Relaxed structures: TiN(001) on HfO2(101) (tetragonal zirconia structure)

The metal film is strained to fit the substrate, and the learned potential PET-MAD placed it. DFT then relaxed the substrate's upper half and the film's two nearest planes, with the rest of the film rigid.

The strained film alone (20 N and 20 Ti atoms), relaxed in r2SCAN+rVV10:
40
Lattice="-6.2853 0 0 0 -7.1372 0 0 0 27.0198" pbc="T T F"
N -5.17 -3.646 15.042
N -2.653 -2.209 15.032
N -0.137 -0.781 15.048
N -3.911 -6.494 15.054
N -1.399 -5.07 15.055
Ti -5.791 -5.761 15.201
Ti -3.258 -4.298 15.205
Ti -0.761 -2.913 15.214
Ti -4.558 -1.537 15.211
Ti -2.046 -0.122 15.206
Ti -3.906 -6.481 17.213
N -5.797 -5.778 17.193
Ti -1.41 -5.101 17.217
N -3.28 -4.341 17.194
Ti -5.181 -3.677 17.221
N -0.767 -2.922 17.195
Ti -2.65 -2.202 17.218
N -4.543 -1.51 17.194
Ti -0.124 -0.743 17.22
N -2.028 -0.083 17.192
N -3.912 -6.496 19.319
Ti -5.797 -5.782 19.319
N -1.398 -5.069 19.319
Ti -3.283 -4.355 19.319
N -5.169 -3.641 19.319
Ti -0.769 -2.928 19.319
N -2.655 -2.214 19.319
Ti -4.54 -1.5 19.319
N -0.141 -0.786 19.319
Ti -2.026 -0.073 19.319
Ti -3.912 -6.496 21.432
N -5.797 -5.782 21.432
Ti -1.398 -5.069 21.432
N -3.283 -4.355 21.432
Ti -5.169 -3.641 21.432
N -0.769 -2.928 21.432
Ti -2.655 -2.214 21.432
N -4.54 -1.5 21.432
Ti -0.141 -0.786 21.432
N -2.026 -0.073 21.432

The substrate's slab alone (12 Hf and 24 O atoms), relaxed in r2SCAN+rVV10:
36
Lattice="-6.2853 0 0 0 -7.1372 0 0 0 27.0198" pbc="T T F"
O -1.037 -5.54 5.5
O -1.037 -1.971 5.5
O -4.501 -3.613 5.749
O -4.501 -0.045 5.749
Hf -2.248 -7.074 6.448
Hf -5.469 -5.418 6.359
Hf -2.248 -3.506 6.448
Hf -5.469 -1.849 6.359
O -3.081 -5.347 7.045
O -3.081 -1.778 7.045
O -0.379 -3.693 7.266
O -0.379 -0.125 7.266
O -5.237 -5.47 8.417
O -5.237 -1.901 8.417
O -2.503 -3.569 8.719
O -2.503 0 8.719
Hf -3.349 -5.353 9.303
Hf -0.207 -3.569 9.303
Hf -3.349 -1.784 9.303
Hf -0.207 0 9.303
O -1.091 -5.357 9.901
O -1.091 -1.789 9.901
O -4.611 -3.685 10.186
O -4.611 -0.117 10.186
O -3.196 -5.475 11.343
O -3.196 -1.906 11.343
O -0.474 -3.57 11.559
O -0.474 -0.001 11.559
Hf -1.322 -5.303 12.152
Hf -4.387 -3.631 12.246
Hf -1.322 -1.734 12.152
Hf -4.387 -0.062 12.246
O -5.352 -5.398 12.861
O -5.352 -1.83 12.861
O -2.524 -3.742 13.096
O -2.524 -0.173 13.096

The strained film alone (20 N and 20 Ti atoms), relaxed in r2SCAN+rVV10:
40
Lattice="-6.2853 0 0 0 -7.1372 0 0 0 27.0198" pbc="T T F"
N -0.538 -6.069 15.291
N -4.309 -4.642 15.291
N -1.795 -3.215 15.291
N -5.566 -1.787 15.291
N -3.052 -0.36 15.291
Ti -4.937 -6.783 15.451
Ti -2.423 -5.355 15.451
Ti -6.194 -3.928 15.451
Ti -3.68 -2.501 15.451
Ti -1.166 -1.073 15.451
N -4.937 -6.783 17.437
N -2.423 -5.355 17.437
N -6.194 -3.928 17.437
N -3.68 -2.501 17.437
N -1.166 -1.073 17.437
Ti -0.537 -6.069 17.46
Ti -4.309 -4.642 17.46
Ti -1.795 -3.214 17.46
Ti -5.566 -1.787 17.46
Ti -3.052 -0.359 17.46
Ti -4.937 -6.784 19.561
N -0.538 -6.07 19.562
Ti -2.423 -5.356 19.561
N -4.309 -4.643 19.562
Ti -6.194 -3.929 19.561
N -1.795 -3.215 19.562
Ti -3.68 -2.501 19.561
N -5.566 -1.788 19.562
Ti -1.166 -1.074 19.561
N -3.052 -0.36 19.562
N -4.937 -6.784 21.674
Ti -0.538 -6.07 21.674
N -2.423 -5.356 21.674
Ti -4.309 -4.643 21.674
N -6.194 -3.929 21.674
Ti -1.795 -3.215 21.674
N -3.68 -2.501 21.674
Ti -5.566 -1.788 21.674
N -1.166 -1.074 21.674
Ti -3.052 -0.36 21.674
